Relaxed structures: amorphous SiO2/HfO2 with an oxide layer of 75% Cs and 25% Y

Each slab has the added oxide between SiO2 below and HfO2 above. Learned potentials melted, quenched and relaxed it. DFT then relaxed only its middle, for up to 12 steps.

A slab (Cs6Hf24O102Si24Y2), relaxed in r2SCAN:
158
Lattice="10.5 0 0 0 10.5 0 0 0 30" pbc="T T F"
O 3.533 9.895 5.21
O 1.272 0.677 5.299
O 3.287 2.171 5.266
O 3.229 7.18 5.559
O 9.991 2.781 5.653
Si 2.821 0.724 5.813
O 2.45 4.68 5.777
O 9.232 0.253 6.002
O 5.011 3.895 5.954
Si 0.002 1.269 6.06
O 7.404 2.807 6.109
Si 3.462 3.5 6.173
Si 3.416 8.642 6.24
Si 2.376 6.126 6.471
Si 8.826 3.444 6.581
O 0.836 6.633 6.633
O 8.62 5.064 6.679
Si 6.089 3.212 6.957
O 1.993 8.897 7.036
O 7.237 9.408 7.128
O 4.726 8.61 7.174
Si 8.752 9.887 7.301
O 3.221 0.674 7.419
O 6.768 6.92 7.373
O 9.786 8.64 7.474
O 0.48 1.343 7.619
Si 0.744 7.982 7.563
O 5.498 1.942 7.779
O 3.233 3.182 7.772
Si 7.53 5.58 7.795
Si 6.188 8.374 7.791
O 6.457 4.384 8.008
O 3.021 6.167 7.986
O 9.069 2.975 8.123
Si 3.953 1.817 8.321
O 8.807 0.345 8.621
Si 9.789 1.639 8.68
O 1.213 7.58 9.112
O 8.061 5.835 9.302
Si 2.593 6.668 9.438
O 6.056 8.63 9.354
O 3.659 1.489 9.864
O 10.319 2.059 10.143
O 3.805 7.446 10.149
O 1.744 10.002 10.338
O 2.17 5.428 10.363
Si 5.009 8.451 10.57
O 10.158 6.026 10.661
Si 8.622 5.531 10.779
Si 3.011 0.287 10.853
O 4.346 9.835 11.002
O 8.68 3.927 11.132
O 8.613 8.655 11.072
Y 0.302 8.561 11.238
Si 9.982 2.981 11.445
Si 0.998 5.538 11.49
Cs 6.419 1.563 11.787
O 5.96 7.979 11.78
O 0.661 3.997 11.954
O 7.913 6.33 12.005
Si 7.588 7.97 12.076
O 2.809 0.874 12.341
O 1.226 6.776 12.457
O 9.638 1.935 12.611
O 0.201 9.853 12.843
O 5.627 3.647 13.358
Si 10.225 0.684 13.532
O 7.714 8.603 13.577
Si 2.635 1.294 13.907
O 3.07 2.849 13.918
O 1.014 1.329 14.309
Si 4.463 3.622 14.412
O 8.953 0.378 14.474
Cs 4.498 7.899 14.581
O 6.314 0.14 14.661
Si 7.69 9.835 14.744
O 3.407 0.399 14.984
O 3.928 5.039 15.033
Cs 7.821 3.066 15.287
Cs 1.155 4.242 15.418
Cs 8.959 6.606 15.409
O 4.899 2.805 15.801
O 8.07 9.094 16.115
Hf 5.011 0.728 16.413
Cs 1.019 9.244 16.613
O 6.822 5.722 16.872
Y 4.889 4.847 17.018
O 5.437 9.387 17.055
O 6.762 1.204 17.215
Hf 7.191 9.355 17.993
O 3.912 1 18.2
O 3.922 6.536 18.257
O 9.008 6.929 18.326
O 1.029 3.85 18.433
O 8.811 0.384 18.494
O 6.188 3.711 18.476
O 8.686 3.747 18.582
O 3.519 3.859 18.564
O 1.162 0.433 18.713
O 1.201 7.247 18.733
Hf 7.521 5.59 18.754
Hf 7.412 2.015 18.96
Hf 2.178 2.138 18.974
O 6.559 7.707 19.031
Hf 2.191 5.547 19.062
O 6.513 10.42 19.543
Hf 4.843 7.231 19.95
Hf 10.101 0.424 20.006
Hf 10.107 7.155 19.98
Hf 4.716 0.393 20.073
Hf 4.926 3.811 20.114
Hf 10.097 3.817 20.085
O 6.025 5.534 20.203
O 5.979 2.123 20.402
O 0.801 2.203 20.427
O 3.933 9.043 20.441
O 9.466 9.031 20.441
O 0.798 5.445 20.487
O 8.784 5.551 20.548
O 8.796 2.036 20.559
O 3.46 2.073 20.56
O 3.516 5.582 20.602
O 4.759 0.312 22.215
O 10.01 0.302 22.229
O 4.76 3.809 22.215
O 10.012 3.804 22.232
O 4.761 7.311 22.212
O 10.012 7.306 22.232
O 2.232 0.306 22.41
O 7.484 0.315 22.422
O 2.234 3.809 22.413
O 7.486 3.812 22.42
O 2.231 7.309 22.409
O 7.488 7.314 22.421
Hf 3.351 2.058 22.696
Hf 8.602 2.062 22.716
Hf 3.35 5.561 22.696
Hf 8.603 5.562 22.716
Hf 3.35 9.059 22.694
Hf 8.602 9.064 22.715
Hf 0.77 0.304 23.809
Hf 6.011 0.314 23.804
Hf 0.771 3.805 23.811
Hf 6.012 3.813 23.803
Hf 0.77 7.306 23.811
Hf 6.012 7.313 23.8
O 1.921 2.055 24.228
O 4.721 2.065 24.172
O 7.162 2.065 24.238
O 9.979 2.055 24.184
O 1.918 5.56 24.228
O 4.719 5.566 24.17
O 7.159 5.563 24.233
O 9.975 5.554 24.189
O 1.919 9.053 24.228
O 4.719 9.063 24.168
O 7.159 9.065 24.234
O 9.975 9.062 24.188

A slab (Cs6Hf24O102Si24Y2), relaxed in r2SCAN:
158
Lattice="10.5 0 0 0 10.5 0 0 0 30" pbc="T T F"
O 6.418 1.572 5.286
O 6.151 4.342 5.311
O 4.098 6.416 5.287
O 1.29 6.825 5.331
O 9.166 7.465 5.431
O 8.534 3.008 5.459
O 7.341 9.453 5.592
O 0.769 2.7 5.857
Si 6.956 3.012 5.855
O 10.021 4.987 5.92
Si 5.498 5.743 5.919
O 6.619 6.899 5.863
O 4.811 10.078 5.851
Si 6.309 0.128 6.045
Si 2.75 7.057 6.026
Si 10.364 6.546 6.061
Si 7.791 7.989 6.146
O 2.642 0.963 6.316
Si 9.867 3.431 6.266
O 2.774 8.665 6.257
Si 3.431 10.082 6.679
Si 2.055 2.389 6.814
O 3.116 3.634 6.834
O 5.06 5.32 7.425
O 2.64 6.227 7.42
O 6.863 2.955 7.488
O 6.517 0.387 7.63
O 10.346 6.828 7.672
O 9.66 3.035 7.841
Si 3.524 4.917 7.778
O 8.091 8.083 7.753
O 3.594 10.123 8.286
O 1.585 2.335 8.372
Si 6.589 1.735 8.515
Si 9.029 7.041 8.592
O 8.13 5.674 8.766
O 5.095 2.018 9.118
Si 0.266 3.033 9.09
O 0.632 4.569 9.439
O 3.413 4.924 9.387
O 7.645 1.675 9.709
Y 1.222 6.504 9.673
O 9.762 7.384 9.936
Si 3.364 9.751 9.875
O 6.012 4.576 10.012
Si 7.289 5.599 10.174
O 1.852 9.17 10.164
O 10.441 2.211 10.426
O 4.427 8.617 10.429
O 6.621 7.078 10.467
Si 4.592 1.847 10.639
Si 4.521 4.742 10.589
O 3.511 0.656 10.694
O 4.063 3.299 11.229
Si 7.459 1.428 11.297
Si 5.318 7.543 11.325
O 8.144 5.059 11.409
O 4.439 6.107 11.475
O 5.854 1.436 11.559
O 8.086 10.498 11.631
O 1.621 7.158 11.706
Si 1.209 8.697 11.67
O 10.118 8.857 11.908
O 8.165 2.539 12.227
Y 0.039 2.477 12.537
Si 9.023 9.722 12.685
Si 8.107 4.178 12.813
O 5.684 8.093 12.786
O 1.874 9.665 12.784
O 9.987 0.353 13.44
O 9.629 4.196 13.386
O 6.874 4.392 13.746
O 8.094 8.871 13.685
O 1.629 1.605 13.794
Si 1.136 0.073 13.966
Cs 4.779 2.357 14.097
Si 6.435 8.938 14.084
O 5.919 10.408 14.196
Cs 3.146 7.179 14.317
O 1.16 9.845 15.337
Cs 9.302 6.746 15.493
O 6.266 8.055 15.454
Cs 9.03 0.977 16.512
O 1.702 6.76 16.82
Cs 2.684 1.262 16.851
Cs 5.982 4.349 16.874
Hf 6.224 8.167 17.558
O 10.184 3.749 17.828
O 7.469 6.603 17.779
O 4.494 6.797 18.011
Hf 2.769 7.914 18.029
O 4.531 9.386 17.97
O 2.543 3.858 18.072
Hf 1.058 5.167 18.072
O 7.432 9.621 18.078
O 7.769 2.962 18.819
O 2.235 9.72 18.841
O 10.006 6.454 18.931
O 9.869 10.233 19.214
O 4.709 2.794 19.318
O 2.235 6.615 19.382
Hf 9.723 3.137 19.695
Hf 7.875 6.438 19.724
O 6.223 7.804 19.733
O 0.914 1.923 19.811
Hf 2.719 3.128 19.937
Hf 8.046 10.018 19.95
Hf 4.443 10.09 19.879
O 6.234 5.12 20.016
Hf 4.656 6.409 20.04
O 6.149 0.617 20.095
O 0.945 4.492 20.076
Hf 6.446 2.782 20.193
Hf 1.029 10.341 20.253
O 3.251 1.062 20.607
Hf 0.537 6.607 20.626
O 3.857 8.307 20.636
O 8.652 1.448 20.697
O 3.591 4.801 20.735
O 8.879 4.809 20.68
O 8.621 8.16 20.667
O 0.779 8.457 20.846
O 2.09 3.034 22.284
O 7.339 3.034 22.287
O 2.09 6.537 22.284
O 7.339 6.535 22.286
O 2.09 10.034 22.284
O 7.34 10.033 22.286
O 4.619 3.034 22.482
O 9.867 3.032 22.486
O 4.619 6.533 22.481
O 9.867 6.531 22.485
O 4.618 10.034 22.48
O 9.868 10.032 22.483
Hf 3.507 1.285 22.768
Hf 8.757 1.28 22.771
Hf 3.506 4.784 22.767
Hf 8.755 4.781 22.772
Hf 3.506 8.284 22.766
Hf 8.755 8.281 22.771
Hf 0.843 3.031 23.871
Hf 6.092 3.032 23.872
Hf 0.843 6.53 23.871
Hf 6.092 6.533 23.872
Hf 0.844 10.03 23.87
Hf 6.091 10.033 23.87
O 2.14 1.283 24.241
O 7.389 1.282 24.244
O 2.138 4.783 24.239
O 7.388 4.784 24.245
O 2.139 8.284 24.242
O 7.389 8.284 24.246
O 4.947 1.284 24.293
O 10.198 1.28 24.297
O 4.947 4.784 24.295
O 10.198 4.781 24.299
O 4.948 8.284 24.293
O 10.199 8.281 24.296

A slab (Cs6Hf24O102Si24Y2), relaxed in r2SCAN:
158
Lattice="10.5 0 0 0 10.5 0 0 0 30" pbc="T T F"
O 5.259 4.156 5.239
O 2.559 4.74 5.169
O 4.433 6.752 5.183
O 10.474 4.151 5.506
Si 4.066 5.213 5.617
O 2.59 8.597 5.616
O 5.955 1.586 5.724
O 5.133 9.379 5.679
O 7.864 3.404 5.917
O 10.284 9.016 5.894
Si 4.122 8.143 6.022
Si 6.244 3.152 6.103
Si 1.242 4.993 6.121
O 0.971 6.608 6.152
O 7.634 10.082 6.18
Si 6.064 0.06 6.337
Si 1.165 8.214 6.323
Si 9.262 3.897 6.581
Si 8.955 9.348 6.819
O 3.843 5.244 7.216
O 9.126 5.378 7.223
O 8.441 7.936 7.393
O 5.896 3.523 7.649
O 4.256 7.725 7.62
O 1.379 4.453 7.672
O 5.434 0.229 7.837
O 9.848 2.943 7.795
O 1.408 8.662 7.856
O 6.817 6.023 7.997
O 9.446 10.3 8.033
Si 8.358 6.497 8.073
Si 3.867 6.323 8.41
Si 6.134 4.733 8.71
Si 0.545 3.571 8.77
O 7.464 0.937 9.062
O 2.479 6.673 9.118
Si 5.97 0.422 9.34
O 1.23 2.263 9.426
O 4.835 5.451 9.426
Si 8.818 0.194 9.451
O 8.889 6.616 9.55
Si 1.74 8.252 9.485
O 7.174 4.356 9.925
O 0.246 4.655 9.928
O 1.133 9.934 9.926
O 5.683 9.447 10.004
Si 1.607 0.924 10.316
Si 10.101 6.066 10.435
O 3.131 8.622 10.364
O 8.392 9.418 10.381
O 3.175 1.141 10.47
O 9.538 1.189 10.54
O 5.524 1.494 10.472
O 0.62 7.336 10.534
Si 4.534 8.938 11.031
Si 7.674 4.701 11.438
Si 4.358 1.173 11.577
O 9.183 5.409 11.678
Cs 3.053 4.662 11.762
O 5.044 7.633 11.847
O 1.138 1.204 11.924
Si 8.175 9.595 11.973
Si 10.071 0.933 12.066
O 7.538 3.278 12.182
O 6.698 5.734 12.188
O 4.408 10.127 12.152
O 7.364 0.473 12.436
O 7.558 8.258 12.585
O 9.684 9.911 12.569
O 4.321 2.186 12.782
Si 6.297 7.184 12.806
Si 7.716 1.971 13.109
O 9.386 1.897 13.188
O 5.993 7.138 14.334
Cs 3.19 7.847 14.301
O 6.957 2.163 14.501
O 3.397 4.25 14.78
Y 4.748 2.576 14.941
Cs 8.99 6.182 14.863
Cs 1.193 1.259 15.112
Cs 7.02 9.674 15.545
O 4.117 0.607 15.811
O 1.281 6.599 16.582
Y 2.823 4.862 16.676
O 1.872 9.396 16.816
O 4.788 8.288 17.019
O 4.715 3.286 17.117
O 1.554 3.226 17.159
O 9.272 8.402 17.295
Hf 3.664 9.931 17.28
Cs 8.276 2.912 17.468
Hf 0.688 8.02 17.738
O 6.27 0.875 18.532
O 3.466 6.034 18.573
O 3.106 0.967 18.665
O 10.383 1.396 18.721
O 6.809 6.303 18.652
Hf 4.868 2.348 18.82
Hf 4.988 7.408 18.797
Hf 1.538 2.496 18.934
O 10.117 6.778 18.996
Hf 8.287 7.769 19.02
O 3.78 8.948 19.328
O 6.429 8.686 19.557
O 1.144 9.417 19.717
O 3.337 3.336 19.777
O 6.027 3.55 19.79
O 1.071 4.225 19.804
O 8.701 9.459 19.935
O 8.632 4.263 20.037
Hf 6.784 0.066 20.28
Hf 10.158 0.256 20.311
Hf 6.885 5.142 20.388
Hf 3.022 5.237 20.366
Hf 10.162 5.439 20.443
Hf 2.932 10.334 20.424
O 4.862 0.881 20.798
O 4.897 6.278 20.771
O 8.361 1.24 20.894
O 1.467 1.285 20.883
O 1.509 6.454 20.948
O 8.369 6.697 20.884
O 3.17 0.022 22.519
O 6.669 0.023 22.519
O 10.172 0.023 22.519
O 3.169 5.274 22.517
O 6.67 5.274 22.517
O 10.171 5.273 22.516
O 3.17 2.548 22.711
O 6.67 2.549 22.713
O 10.168 2.549 22.711
O 3.169 7.8 22.709
O 6.67 7.8 22.712
O 10.169 7.799 22.711
Hf 1.418 1.434 23
Hf 4.919 1.433 23.002
Hf 8.419 1.434 23.002
Hf 1.419 6.684 22.999
Hf 4.919 6.685 22.999
Hf 8.419 6.685 23
Hf 3.17 4.02 24.1
Hf 6.67 4.02 24.1
Hf 10.169 4.021 24.1
Hf 3.17 9.27 24.101
Hf 6.67 9.27 24.102
Hf 10.171 9.27 24.102
O 1.42 0.064 24.476
O 4.92 0.064 24.477
O 8.419 0.062 24.476
O 1.419 2.873 24.523
O 4.92 2.873 24.526
O 8.419 2.872 24.529
O 1.419 5.314 24.474
O 4.919 5.314 24.474
O 8.421 5.313 24.473
O 1.42 8.122 24.525
O 4.919 8.122 24.526
O 8.42 8.121 24.527

A slab (Cs6Hf24O102Si24Y2), relaxed in r2SCAN:
158
Lattice="10.5 0 0 0 10.5 0 0 0 30" pbc="T T F"
O 8.712 0.802 5.195
O 0.924 1.578 5.31
O 3.571 0.845 5.362
O 9.361 3.34 5.437
O 3.072 6.178 5.351
O 2.744 3.464 5.451
O 8.337 8.736 5.637
O 6.132 10.405 5.593
Si 9.87 1.815 5.775
O 0.664 5.128 5.758
O 8.807 6.131 5.847
O 4.128 8.732 5.821
Si 2.43 1.911 5.879
Si 7.721 10.218 5.939
Si 2.249 4.91 6
Si 4.583 10.281 6.12
Si 9.651 4.77 6.181
Si 3.612 7.319 6.407
Si 8.448 7.494 6.677
O 4.711 6.505 7.286
O 9.931 1.533 7.379
O 7.008 7.413 7.371
O 2.352 7.602 7.417
O 2.51 1.845 7.506
O 2.392 4.998 7.624
O 7.852 10.403 7.551
O 4.439 0.126 7.723
O 9.295 4.494 7.754
O 7.606 2.42 8.047
O 9.434 7.773 7.955
O 6.715 4.896 8.135
Si 6.062 6.389 8.146
Si 8.604 1.15 8.232
Si 3.667 1.329 8.525
Si 7.96 3.932 8.506
Si 2.115 6.365 8.456
O 4.771 2.489 8.901
O 0.691 6.396 9.102
Si 9.874 7.226 9.408
O 3.106 6.471 9.732
O 5.941 6.912 9.682
O 8.808 0.793 9.761
O 2.902 0.926 9.933
O 8.302 3.736 10.078
O 8.969 6.087 10.098
O 3.119 3.808 10.258
Si 4.646 3.212 10.366
O 0.391 4.078 10.578
O 5.618 4.508 10.578
O 10.114 8.307 10.574
Si 9.399 4.667 10.815
Si 5.764 6.037 11.039
O 0.473 0.688 11.068
Si 9.363 0.842 11.286
Si 2.019 1.046 11.329
Si 1.861 3.947 11.257
Si 2.968 6.597 11.341
O 5.093 2.26 11.553
O 2.406 8.042 11.681
Cs 5.645 9.841 11.845
O 4.486 6.521 11.897
O 1.963 2.532 12.049
O 2.109 5.373 12.026
O 8.8 9.96 12.001
O 8.84 2.056 12.136
O 6.954 6.24 12.069
Si 9.752 8.662 12.13
O 2.667 0.025 12.401
O 9.133 4.879 12.389
Y 6.886 2.747 12.824
O 9.018 7.489 12.979
Si 2.174 9.047 12.965
O 0.534 9.074 13.023
Si 8.222 6.063 13.087
O 6.423 1.343 14.046
O 2.885 8.626 14.291
O 7.775 5.562 14.506
Cs 5.285 9.773 15.751
Cs 3.767 6.215 15.997
Cs 0.272 8.621 16.077
Cs 8.528 1.75 16.183
Cs 2.665 2.273 16.203
Y 7.769 5.515 16.781
O 6.18 4.083 16.975
O 9.801 4.284 16.971
O 6.402 7.331 16.952
O 0.717 0.632 17.098
O 2.047 8.478 18.574
O 7.126 9.49 18.719
O 4.394 2.099 18.757
O 6.898 2.115 18.812
Hf 0.061 4.116 18.758
O 4.479 5.813 18.758
O 9.549 6.071 18.808
O 4.61 9.286 18.765
O 9.554 2.244 18.852
Hf 5.748 3.939 18.901
O 6.98 5.663 18.854
Hf 5.909 7.567 18.852
Hf 0.399 0.684 18.969
O 9.977 9.24 18.985
O 1.592 5.535 19.144
O 1.586 2.716 19.157
Hf 5.818 0.464 19.328
Hf 0.569 7.423 19.426
O 2.019 0.346 20.153
Hf 3.126 9.111 20.204
Hf 3.128 2.115 20.295
Hf 3.236 5.872 20.331
Hf 8.422 9.311 20.344
Hf 8.25 2.257 20.398
Hf 8.26 5.79 20.406
O 7.221 7.592 20.433
O 7.072 3.963 20.564
O 4.108 3.985 20.692
O 9.665 4.106 20.702
O 4.484 7.502 20.742
O 4.43 0.472 20.835
O 7.154 0.493 20.794
O 9.669 0.56 20.831
O 1.933 7.49 20.881
O 9.668 7.523 20.919
O 3.253 2.252 22.481
O 8.507 2.271 22.481
O 3.258 5.742 22.487
O 8.51 5.77 22.479
O 3.252 9.265 22.49
O 8.505 9.259 22.489
O 0.53 2.264 22.683
O 5.782 2.261 22.669
O 0.537 5.764 22.679
O 5.783 5.758 22.67
O 0.531 9.261 22.695
O 5.777 9.263 22.684
Hf 4.661 0.513 22.971
Hf 9.918 0.514 22.973
Hf 4.662 4.008 22.965
Hf 9.917 4.016 22.966
Hf 4.669 7.507 22.968
Hf 9.918 7.511 22.978
Hf 2.002 2.26 24.07
Hf 7.246 2.266 24.061
Hf 2.001 5.756 24.072
Hf 7.251 5.761 24.061
Hf 2.002 9.259 24.078
Hf 7.249 9.263 24.069
O 3.292 0.513 24.447
O 8.537 0.52 24.435
O 3.291 3.999 24.441
O 8.538 4.02 24.432
O 3.293 7.503 24.435
O 8.541 7.512 24.445
O 0.851 0.514 24.503
O 6.099 0.519 24.494
O 0.848 4.014 24.499
O 6.096 4.012 24.49
O 0.853 7.506 24.509
O 6.102 7.509 24.493

A slab (Cs6Hf24O102Si24Y2), relaxed in r2SCAN:
158
Lattice="10.5 0 0 0 10.5 0 0 0 30" pbc="T T F"
O 4.519 5.859 5.162
O 6.736 7.377 5.301
O 4.384 8.617 5.264
O 4.951 3.143 5.497
O 8.844 5.83 5.639
O 5.227 0.574 5.699
Si 5.155 7.275 5.685
O 8.979 3.137 5.838
O 2.621 10.382 5.951
O 0.638 4.596 6.096
Si 4.517 4.554 6.153
Si 8.043 7.101 6.236
Si 4.161 9.939 6.17
O 8.569 0.456 6.345
O 9.036 8.365 6.298
O 1.422 2.11 6.406
Si 9.541 4.578 6.355
Si 5.426 1.963 6.514
O 3.075 4.313 6.847
Si 8.461 1.982 6.86
Si 1.598 0.597 6.987
Si 1.624 3.633 6.96
O 6.899 2.22 7.079
Si 9.264 9.726 7.134
O 0.322 10.137 7.179
O 5.689 4.797 7.26
O 5.017 7.252 7.312
O 7.51 6.721 7.734
O 4.37 9.854 7.81
O 4.508 1.939 7.868
O 9.303 4.631 7.988
Si 6.006 6.187 8.032
O 9.339 2.092 8.241
O 2.257 0.732 8.465
O 1.1 3.578 8.513
O 8.564 9.489 8.602
Si 3.866 0.668 8.651
Si 10.008 3.449 8.873
O 5.788 5.973 9.587
O 3.238 6.648 10.008
Si 8.247 9.991 10.127
O 3.881 0.272 10.248
O 6.634 10.469 10.187
O 9.839 3.858 10.397
O 0.57 6.387 10.64
Si 4.734 6.56 10.644
O 9.284 0.544 10.794
Si 2.002 7.054 11.007
O 2.086 8.678 11.031
O 1.382 0.631 11.139
O 5.256 8.046 11.094
Cs 6.835 3.258 11.242
Si 9.89 5.317 11.237
O 7.876 8.777 11.203
Si 6.298 9.279 11.332
Si 2.671 10.197 11.253
O 8.455 5.872 11.415
O 4.658 5.378 11.767
Si 10.482 0.721 11.983
O 2.395 3.801 12.416
O 0.057 2.271 12.527
O 2.468 6.46 12.473
O 0.019 4.859 12.689
O 3.33 10.28 12.733
Si 3.365 5.086 12.762
O 5.932 9.951 12.758
Si 0.886 3.549 13.085
O 10.288 10.232 13.182
Cs 9.281 7.682 13.539
Si 4.671 0.135 13.603
O 4.93 1.671 13.928
O 3.939 4.951 14.227
O 1.038 3.437 14.687
O 4.518 9.726 14.977
Cs 2.518 7.347 15.166
Y 4.037 3.159 15.548
Cs 0.742 0.663 15.814
O 10.493 6.155 15.831
Cs 7.515 1.246 15.908
Cs 7.489 5.829 16.192
O 3.639 1.212 16.418
Hf 0.548 4.494 16.439
Si 4.119 10.208 16.514
O 5.79 3.518 16.812
O 2.55 4.138 16.892
O 9.384 3.554 17.04
O 2.861 9.351 17.122
O 5.431 9.812 17.416
O 0.546 4.892 18.633
Hf 5.972 3.399 18.738
O 7.711 2.209 18.831
O 0.624 7.592 18.843
O 7.78 7.554 18.816
O 7.836 10.046 18.838
O 0.549 10.092 18.787
O 4.296 2.199 18.875
O 0.631 2.316 18.93
Y 2.533 3.628 18.998
O 4.194 7.861 18.965
Hf 2.26 8.818 18.963
Hf 6.094 8.826 19.021
Hf 9.41 3.565 19.077
O 7.504 4.764 19.117
Hf 9.468 8.926 19.32
O 4.742 4.888 19.374
O 2.653 10.357 20.16
Hf 0.686 6.157 20.311
Hf 0.731 0.991 20.365
Hf 7.713 0.965 20.397
Hf 7.833 6.248 20.391
Hf 4.074 6.418 20.412
O 5.799 10.242 20.379
Hf 4.226 1.111 20.493
O 2.42 5.192 20.51
O 9.498 5.046 20.616
O 9.399 2.289 20.844
O 6.008 7.329 20.793
O 2.366 7.674 20.819
O 9.476 10.286 20.771
O 2.462 2.26 20.927
O 6.009 2.317 20.886
O 9.435 7.572 20.859
O 0.706 1.148 22.544
O 4.199 1.146 22.545
O 7.693 1.146 22.546
O 0.703 6.404 22.519
O 4.196 6.399 22.523
O 7.695 6.401 22.52
O 0.703 3.674 22.729
O 4.198 3.672 22.739
O 7.699 3.671 22.734
O 0.705 8.931 22.717
O 4.208 8.929 22.72
O 7.703 8.929 22.718
Hf 2.45 2.557 23.031
Hf 5.948 2.558 23.032
Hf 9.451 2.56 23.026
Hf 2.455 7.812 22.999
Hf 5.953 7.811 23.001
Hf 9.454 7.814 22.997
Hf 0.702 5.152 24.108
Hf 4.199 5.152 24.115
Hf 7.7 5.152 24.11
Hf 0.706 10.39 24.121
Hf 4.206 10.39 24.124
Hf 7.703 10.39 24.123
O 2.452 1.184 24.505
O 5.948 1.186 24.507
O 9.453 1.185 24.496
O 5.951 4.005 24.55
O 9.453 4.005 24.544
O 2.448 6.444 24.476
O 5.948 6.445 24.478
O 9.45 6.444 24.469
O 2.456 9.24 24.535
O 5.957 9.241 24.541
O 9.455 9.242 24.535
O 2.447 4.002 24.551

A slab (Cs6Hf24O102Si24Y2), relaxed in r2SCAN:
158
Lattice="10.5 0 0 0 10.5 0 0 0 30" pbc="T T F"
O 7.79 6.24 5.308
O 10.41 6.859 5.298
O 4.939 6.402 5.359
O 6.233 4.165 5.533
O 9.533 4.225 5.638
O 2.525 7.428 5.683
O 0.733 9.463 5.669
O 2.498 0.951 5.848
O 7.831 2.153 5.929
Si 6.339 5.727 5.863
Si 9.263 5.832 5.89
O 10.414 1.648 5.954
Si 0.988 7.881 6.018
O 5.089 1.95 6.092
Si 1.001 0.464 6.296
Si 6.422 2.822 6.4
Si 9.294 2.764 6.364
Si 3.802 6.824 6.475
Si 3.625 1.691 6.759
O 2.949 3.075 7.246
O 4.55 7.909 7.44
O 3.467 5.588 7.508
O 6.349 5.993 7.469
O 9.305 6.053 7.514
O 0.857 7.606 7.62
O 0.977 0.293 7.901
O 1.061 4.887 7.857
O 7.126 8.416 7.944
O 3.947 0.714 7.993
O 9.174 3.035 7.987
O 6.599 3.22 7.987
Si 2.572 4.368 8.12
Si 5.906 7.375 8.175
Si 0.24 6.236 8.25
O 9.079 9.995 8.633
O 6.504 0.295 8.738
Si 7.905 3.385 8.964
Si 7.565 9.588 8.963
Si 10.478 0.355 9.186
Si 5.039 0.843 9.273
O 0.184 1.967 9.573
O 2.521 3.664 9.6
O 7.883 4.826 9.715
O 5.564 6.992 9.666
O 0.041 6.223 9.842
O 5.338 2.313 10.041
O 7.923 2.284 10.166
Si 1.332 2.794 10.401
O 7.186 8.914 10.477
O 4.61 0.052 10.636
O 0.379 10.129 10.572
Si 6.192 7.688 10.962
Si 6.603 2.407 11.107
O 1.961 1.605 11.293
O 0.735 4.03 11.276
Si 7.724 5.118 11.316
Si 0.159 5.562 11.335
O 7.021 6.518 11.71
O 2.571 9.491 11.747
Si 1.385 0.127 11.812
O 4.859 7.891 11.828
O 6.8 3.858 11.859
O 9.181 5.258 11.981
O 6.466 1.154 12.124
O 0.975 6.688 12.127
Si 4.854 0.652 12.185
Cs 3.845 4.705 12.466
Si 3.691 8.714 12.596
O 4.074 1.796 12.909
O 4.695 9.87 13.242
O 0.78 0.214 13.269
O 2.972 7.703 13.612
Si 1.447 6.893 13.731
Cs 8.307 9.724 14.04
O 1.583 5.443 14.27
O 0.535 7.963 14.494
O 4.99 3.624 14.82
Y 4.609 1.553 15.203
Cs 1.258 3.01 15.367
Cs 8.027 3.149 15.396
Y 1.155 9.871 15.408
Cs 5.035 8.213 15.948
O 2.942 0.434 16.004
O 10.013 0.37 16.143
O 6.387 0.741 16.06
Hf 4.664 4.555 16.506
O 6.305 5.676 16.551
O 3.243 5.886 16.594
Cs 9.942 6.109 16.598
O 4.203 2.549 17.292
O 1.392 9.666 17.875
Hf 6.688 0.594 18.027
O 1.144 1.71 18.017
O 8.369 1.721 17.975
O 1.347 4.295 18.041
O 8.124 4.272 18.034
O 8.152 9.656 17.98
Hf 2.932 0.783 18.105
O 4.75 10.175 18.136
Hf 9.981 0.49 18.188
O 4.758 4.939 18.54
Hf 6.854 5.726 18.532
Hf 2.582 5.776 18.521
O 0.944 6.915 18.764
O 8.511 6.804 18.956
O 6.141 7.632 19.021
O 3.304 7.544 19.348
O 6.273 2.095 19.37
Hf 1.108 3.138 19.631
Hf 8.354 3.129 19.621
Hf 8.089 8.53 19.638
Hf 1.404 8.578 19.59
O 3.076 2.086 19.681
Hf 4.689 3.283 19.687
Hf 4.738 8.879 19.707
O 9.978 1.815 19.847
O 10 9.51 19.91
O 6.54 9.918 20.145
O 2.941 9.976 20.087
O 9.974 4.346 20.173
O 6.598 4.548 20.196
O 2.871 4.595 20.188
O 1.238 3.376 21.784
O 4.736 3.375 21.783
O 8.237 3.375 21.785
O 1.235 8.626 21.785
O 4.737 8.626 21.787
O 8.237 8.626 21.787
O 8.237 0.65 21.984
O 1.238 0.651 21.98
O 4.74 0.65 21.979
O 1.24 5.901 21.977
O 4.737 5.9 21.98
O 8.238 5.899 21.983
Hf 2.988 4.786 22.268
Hf 6.486 4.787 22.268
Hf 9.989 4.787 22.268
Hf 2.987 10.038 22.268
Hf 6.487 10.037 22.273
Hf 9.988 10.036 22.271
Hf 1.239 2.123 23.367
Hf 4.738 2.121 23.367
Hf 8.238 2.122 23.368
Hf 1.239 7.371 23.367
Hf 4.737 7.371 23.369
Hf 8.239 7.371 23.369
O 2.987 3.415 23.74
O 6.484 3.414 23.739
O 9.988 3.413 23.738
O 2.984 8.665 23.739
O 6.487 8.664 23.744
O 9.988 8.661 23.741
O 2.989 0.975 23.793
O 6.487 0.974 23.798
O 9.988 0.974 23.794
O 2.988 6.224 23.796
O 6.486 6.225 23.793
O 9.991 6.222 23.793
